Relaxed point defects in Cu3K3S7W2 (P21)

Each is one defect in a periodic cell, named by the atoms that it adds and removes. Nearby atoms may have rearranged, and its site needn't be the most stable one. Unless it was free, the lattice is the bulk crystal's, which may come from another functional.

One Cu vacancy (Cu11K12S28W8, net moment 0.8 μB), relaxed in r2SCAN:
59
Lattice="-22.3472 0 -0.1606 -22.0088 5.4558 -6.5048 -44.0177 0 -13.0096" pbc="T T T"
Cu -71.372 5.439 -16.644
K -64.58 4.007 -16.539
Cu -61.2 2.476 -15.988
W -55.088 4.114 -15.485
S -72.299 4.079 -15.284
S -62.072 3.925 -14.763
S -67.167 4.032 -14.649
S -56.736 3.202 -13.982
W -55.184 1.374 -13.899
S -53.619 3.201 -13.811
K -50.675 1.354 -13.682
Cu -66.355 5.398 -13.213
K -62.733 1.406 -13.011
Cu -44.033 2.697 -13.004
K -47.578 4.071 -12.963
K -59.741 4.159 -12.747
S -56.831 0.474 -12.388
W -55.262 4.102 -12.299
S -53.706 0.474 -12.22
S -48.416 1.352 -11.49
S -43.267 1.356 -11.518
S -37.895 1.652 -10.837
S -56.924 3.199 -10.802
W -55.357 1.388 -10.718
S -53.777 3.199 -10.635
Cu -49.343 2.724 -10.13
Cu -49.335 5.448 -10.134
K -42.453 4.11 -9.99
K -45.83 1.349 -9.649
Cu -38.811 2.962 -9.506
Cu -39.002 5.442 -9.483
S -34.66 0.473 -9.064
W -33.085 4.108 -8.982
S -31.521 0.477 -8.897
S -50.248 4.09 -8.762
S -45.077 4.087 -8.137
S -39.887 4.12 -8.04
S -34.738 3.203 -7.474
W -33.177 1.378 -7.397
S -31.612 3.202 -7.308
K -28.66 1.364 -7.177
K -40.753 1.225 -6.936
Cu -44.308 2.694 -6.707
Cu -21.988 5.448 -6.497
K -25.52 4.093 -6.448
S -34.816 0.474 -5.885
W -33.253 4.104 -5.798
S -31.697 0.473 -5.718
K -37.895 4.256 -5.533
S -21.177 1.305 -5.122
S -26.393 1.361 -4.991
S -16.154 1.295 -4.441
S -34.904 3.201 -4.295
W -33.344 1.382 -4.212
S -31.77 3.199 -4.132
Cu -27.342 2.724 -3.634
K -23.769 1.319 -3.211
S -12.649 0.47 -2.557
S -9.514 0.47 -2.391
